Relaxed structures: R-3c AlF3(01-12) on P42/mnm TiO2(100)

3 cells of AlF3(01-12) on 5 of TiO2(100), with [2-1-10] along [010]; the film is strained by −1.4% and −4.3% in the plane and −0.9% along its normal. The learned potential PET-MAD placed the film on the substrate, for up to three pairs of terminations. DFT then relaxed up to 6 Å on each side of the interface, with the rest of the substrate held and the rest of the film rigid, and the same atoms of each slab alone.

The interface (36 Al, 108 F, 80 O and 40 Ti atoms), relaxed in r2SCAN+rVV10:
264
Lattice="0 4.5875 0 -14.787 0 0 0 0 53.76" pbc="T T F"
O -11.831 1.715 7.321
O -8.874 1.715 7.321
O -5.917 1.715 7.321
O -2.959 1.715 7.321
O -0.002 1.715 7.321
Ti -13.312 2.211 8.296
Ti -10.354 2.211 8.296
Ti -7.397 2.211 8.296
Ti -4.44 2.211 8.296
Ti -1.482 2.211 8.296
O -14.784 3.413 9.078
O -11.827 3.413 9.078
O -8.87 3.413 9.078
O -5.912 3.413 9.078
O -2.955 3.413 9.078
O -13.307 1.005 9.664
O -10.35 1.005 9.664
O -7.393 1.005 9.664
O -4.435 1.005 9.664
O -1.478 1.005 9.664
Ti -11.839 4.555 10.537
Ti -8.882 4.555 10.537
Ti -5.924 4.555 10.537
Ti -2.967 4.555 10.537
Ti -0.01 4.555 10.537
O -13.309 3.74 11.432
O -10.352 3.74 11.432
O -7.394 3.74 11.432
O -4.437 3.74 11.432
O -1.479 3.74 11.432
O -11.829 1.45 11.946
O -8.872 1.45 11.946
O -5.914 1.45 11.946
O -2.957 1.45 11.946
O 0 1.45 11.946
Ti -13.308 2.294 12.851
Ti -10.351 2.294 12.851
Ti -7.394 2.294 12.851
Ti -4.436 2.294 12.851
Ti -1.479 2.294 12.851
O -11.83 3.192 13.749
O -8.872 3.192 13.749
O -5.915 3.192 13.749
O -2.957 3.192 13.749
O 0 3.192 13.749
O -13.308 0.898 14.247
O -10.351 0.898 14.247
O -7.394 0.898 14.247
O -4.436 0.898 14.247
O -1.479 0.898 14.247
Ti -11.83 0 15.145
Ti -8.872 0 15.145
Ti -5.915 0 15.145
Ti -2.957 0 15.145
Ti 0 0 15.145
O -13.308 3.689 16.043
O -10.351 3.689 16.043
O -7.394 3.689 16.043
O -4.436 3.689 16.043
O -1.479 3.689 16.043
O -11.83 1.396 16.541
O -8.872 1.396 16.541
O -5.915 1.396 16.541
O -2.957 1.396 16.541
O 0 1.396 16.541
Ti -13.308 2.294 17.438
Ti -10.351 2.294 17.438
Ti -7.394 2.294 17.438
Ti -4.436 2.294 17.438
Ti -1.479 2.294 17.438
O -11.83 3.192 18.336
O -8.872 3.192 18.336
O -5.915 3.192 18.336
O -2.957 3.192 18.336
O 0 3.192 18.336
O -13.308 0.898 18.834
O -10.351 0.898 18.834
O -7.394 0.898 18.834
O -4.436 0.898 18.834
O -1.479 0.898 18.834
Ti -11.83 0 19.732
Ti -8.872 0 19.732
Ti -5.915 0 19.732
Ti -2.957 0 19.732
Ti 0 0 19.732
O -13.288 3.715 20.631
O -10.335 3.709 20.641
O -4.458 3.712 20.638
O -1.472 3.71 20.59
O -7.425 3.704 20.651
O -14.766 1.426 21.117
O -11.813 1.405 21.128
O -8.881 1.431 21.128
O -2.984 1.417 21.142
O -5.929 1.393 21.172
Ti -10.35 2.305 21.944
Ti -13.372 2.273 22.013
Ti -4.38 2.291 22.044
Ti -7.376 2.228 22.073
Ti -1.483 2.313 22.107
O -2.88 3.301 22.849
O -11.786 3.209 22.857
O -6.004 3.193 22.908
O -0.026 3.273 22.906
O -8.913 3.194 23.101
O -10.343 0.938 23.398
O -13.305 1.031 23.439
O -1.444 0.988 23.448
O -7.477 0.882 23.488
O -4.402 1.056 23.483
Ti -11.971 4.436 24.188
Ti -5.803 4.496 24.242
Ti -9.045 0.093 24.262
Ti -14.78 0.016 24.399
Ti -2.975 0.004 24.416
O -4.301 3.549 24.843
O -13.346 3.64 24.984
O -10.685 4.174 25.479
O -1.431 4.196 25.572
F -8.733 1.187 25.83
F -14.144 1.267 25.807
O -6.615 4.277 25.761
F -3.644 1.163 25.867
F -12.061 2.423 26.993
F -7.086 2.316 27.229
F -2.183 2.411 27.22
F -9.496 3.006 27.218
F -4.682 3.012 27.218
F -14.509 3.111 27.269
Al -11.039 3.845 27.368
Al -13.61 1.614 27.497
Al -6.226 3.843 27.518
Al -1.277 3.887 27.521
F -12.587 0.15 27.577
Al -8.612 1.536 27.614
Al -3.721 1.591 27.601
F -10.177 0.736 27.873
F -5.233 0.695 27.901
F -7.738 0.065 28.039
F -2.781 0.12 27.956
F -0.331 0.749 27.966
F -13.366 2.04 29.219
F -11.035 3.364 29.168
F -8.531 2.107 29.306
F -3.601 2.12 29.299
F -6.048 3.31 29.272
F -1.135 3.333 29.269
F -14.246 0.095 30.544
F -9.322 0.097 30.54
F -4.391 0.099 30.561
F -11.781 0.703 30.555
F -6.855 0.713 30.579
F -1.929 0.714 30.572
Al -10.837 3.837 30.936
Al -13.296 1.538 30.969
Al -8.374 1.546 30.997
Al -3.447 1.55 30.996
Al -5.911 3.84 30.977
Al -0.983 3.846 30.974
F -9.909 2.382 31.373
F -4.966 2.386 31.403
F -0.02 2.39 31.361
F -12.351 2.995 31.364
F -7.431 3.002 31.417
F -2.496 3.002 31.414
F -13.163 0.988 32.691
F -8.234 0.988 32.691
F -3.305 0.988 32.691
F -10.683 4.39 32.691
F -5.754 4.39 32.691
F -0.825 4.39 32.691
F -11.55 2.398 33.99
F -6.621 2.398 33.99
F -1.692 2.398 33.99
F -14.011 2.984 33.996
F -9.082 2.984 33.996
F -4.153 2.984 33.996
Al -13.058 1.542 34.404
Al -8.129 1.542 34.404
Al -3.2 1.542 34.404
Al -10.593 3.836 34.404
Al -5.664 3.836 34.404
Al -0.735 3.836 34.404
F -12.104 0.101 34.811
F -7.174 0.101 34.811
F -2.245 0.101 34.811
F -14.567 0.688 34.818
F -9.638 0.688 34.818
F -4.709 0.688 34.818
F -12.953 2.096 36.117
F -8.024 2.096 36.117
F -3.095 2.096 36.117
F -10.504 3.282 36.118
F -5.575 3.282 36.118
F -0.646 3.282 36.118
F -13.82 0.104 37.416
F -8.891 0.104 37.416
F -3.962 0.104 37.416
F -11.351 0.69 37.423
F -6.422 0.69 37.423
F -1.493 0.69 37.423
Al -12.862 1.542 37.83
Al -7.933 1.542 37.83
Al -3.004 1.542 37.83
Al -10.399 3.836 37.831
Al -5.47 3.836 37.831
Al -0.54 3.836 37.831
F -14.373 2.395 38.237
F -9.444 2.395 38.237
F -4.515 2.395 38.237
F -11.907 2.981 38.245
F -6.978 2.981 38.245
F -2.049 2.981 38.245
F -12.773 0.988 39.544
F -7.844 0.988 39.544
F -2.915 0.988 39.544
F -10.293 4.39 39.544
F -5.364 4.39 39.544
F -0.435 4.39 39.544
F -11.16 2.398 40.843
F -6.231 2.398 40.843
F -1.302 2.398 40.843
F -13.621 2.984 40.849
F -8.692 2.984 40.849
F -3.763 2.984 40.849
Al -12.665 1.535 41.225
Al -7.736 1.535 41.225
Al -2.807 1.535 41.225
Al -10.193 3.826 41.31
Al -5.264 3.826 41.31
Al -0.335 3.826 41.31
F -11.706 0.106 41.695
F -6.777 0.106 41.695
F -1.847 0.106 41.695
F -14.167 0.697 41.697
F -9.238 0.697 41.697
F -4.309 0.697 41.697
F -12.521 2.165 42.905
F -7.592 2.165 42.905
F -2.663 2.165 42.905
F -10.053 3.291 43.047
F -5.124 3.291 43.047
F -0.195 3.291 43.047
F -13.31 0.088 44.313
F -8.381 0.088 44.313
F -3.452 0.088 44.313
F -10.944 0.624 44.328
F -6.015 0.624 44.328
F -1.086 0.624 44.328
Al -12.398 1.573 44.529
Al -7.469 1.573 44.529
Al -2.54 1.573 44.529
Al -9.908 3.821 44.888
Al -4.979 3.821 44.888
Al -0.05 3.821 44.888
F -13.828 2.337 45.167
F -8.899 2.337 45.167
F -3.97 2.337 45.167
F -11.409 2.842 45.218
F -6.48 2.842 45.218
F -1.551 2.842 45.218
F -14.693 4.433 46.438
F -9.764 4.433 46.438
F -4.835 4.433 46.438

The strained slab of R-3c AlF3(01-12) alone (36 Al and 108 F atoms), relaxed in r2SCAN+rVV10:
144
Lattice="0 4.5875 0 -14.787 0 0 0 0 34.56" pbc="T T F"
F -13.733 0.91 6.977
F -8.802 0.909 6.982
F -3.87 0.913 6.979
F -12.095 2.514 8.184
F -7.161 2.511 8.189
F -2.237 2.514 8.184
F -14.604 3.013 8.239
F -9.671 3.015 8.239
F -4.741 3.012 8.244
Al -13.596 1.532 8.516
Al -8.666 1.532 8.519
Al -3.736 1.53 8.519
Al -11.104 3.784 8.866
Al -6.174 3.783 8.87
Al -1.247 3.783 8.868
F -12.555 0.146 9.088
F -7.627 0.144 9.087
F -2.699 0.142 9.087
F -10.191 0.677 9.094
F -5.26 0.677 9.098
F -0.332 0.675 9.093
F -13.447 2.054 10.352
F -8.519 2.061 10.355
F -3.6 2.064 10.353
F -10.979 3.194 10.493
F -6.054 3.189 10.496
F -1.121 3.195 10.495
F -14.264 0.068 11.703
F -9.334 0.072 11.706
F -4.404 0.07 11.699
F -11.79 0.666 11.706
F -6.861 0.663 11.706
F -1.93 0.661 11.712
Al -13.309 1.526 12.089
Al -8.377 1.529 12.089
Al -3.448 1.525 12.087
Al -10.837 3.817 12.177
Al -5.905 3.817 12.177
Al -0.979 3.813 12.179
F -9.884 2.365 12.566
F -4.952 2.363 12.561
F -0.028 2.359 12.563
F -12.356 2.964 12.557
F -7.428 2.973 12.551
F -2.499 2.965 12.557
F -13.161 0.986 13.849
F -8.232 0.986 13.849
F -3.303 0.986 13.849
F -10.681 4.388 13.849
F -5.752 4.388 13.849
F -0.823 4.388 13.849
F -11.548 2.395 15.148
F -6.619 2.395 15.148
F -1.69 2.395 15.148
F -14.009 2.981 15.155
F -9.08 2.981 15.155
F -4.151 2.981 15.155
Al -13.056 1.539 15.563
Al -8.127 1.539 15.563
Al -3.198 1.539 15.563
Al -10.591 3.833 15.562
Al -5.662 3.833 15.562
Al -0.733 3.833 15.562
F -12.101 0.098 15.969
F -7.172 0.098 15.969
F -2.243 0.098 15.969
F -14.565 0.685 15.977
F -9.636 0.685 15.977
F -4.707 0.685 15.977
F -12.951 2.094 17.276
F -8.022 2.094 17.276
F -3.093 2.094 17.276
F -10.502 3.279 17.276
F -5.572 3.279 17.276
F -0.643 3.279 17.276
F -13.818 0.102 18.575
F -8.889 0.102 18.575
F -3.959 0.102 18.575
F -11.349 0.687 18.581
F -6.42 0.687 18.581
F -1.491 0.687 18.581
Al -12.86 1.539 18.989
Al -7.931 1.539 18.989
Al -3.002 1.539 18.989
Al -10.396 3.833 18.989
Al -5.467 3.833 18.989
Al -0.538 3.833 18.989
F -14.371 2.392 19.396
F -9.442 2.392 19.396
F -4.513 2.392 19.396
F -11.905 2.979 19.403
F -6.976 2.979 19.403
F -2.047 2.979 19.403
F -12.771 0.986 20.703
F -7.842 0.986 20.703
F -2.913 0.986 20.703
F -10.291 4.388 20.702
F -5.362 4.388 20.702
F -0.433 4.388 20.702
F -11.158 2.395 22.001
F -6.229 2.395 22.001
F -1.3 2.395 22.001
F -13.619 2.981 22.008
F -8.69 2.981 22.008
F -3.761 2.981 22.008
Al -12.662 1.532 22.383
Al -7.734 1.532 22.383
Al -2.804 1.532 22.383
Al -10.191 3.824 22.468
Al -5.262 3.824 22.468
Al -0.333 3.824 22.468
F -11.703 0.103 22.853
F -6.774 0.103 22.853
F -1.845 0.103 22.853
F -14.165 0.694 22.855
F -9.236 0.694 22.855
F -4.306 0.694 22.855
F -12.519 2.162 24.064
F -7.59 2.162 24.064
F -2.661 2.162 24.064
F -10.051 3.288 24.206
F -5.122 3.288 24.206
F -0.193 3.288 24.206
F -13.308 0.086 25.471
F -8.379 0.086 25.471
F -3.45 0.086 25.471
F -10.942 0.622 25.486
F -6.013 0.622 25.486
F -1.084 0.622 25.486
Al -12.396 1.57 25.687
Al -7.467 1.57 25.687
Al -2.538 1.57 25.687
Al -9.905 3.819 26.047
Al -4.976 3.819 26.047
Al -0.047 3.819 26.047
F -13.826 2.335 26.326
F -8.897 2.335 26.326
F -3.968 2.335 26.326
F -11.406 2.84 26.376
F -6.477 2.84 26.376
F -1.548 2.84 26.376
F -14.691 4.43 27.596
F -9.762 4.43 27.596
F -4.833 4.43 27.596
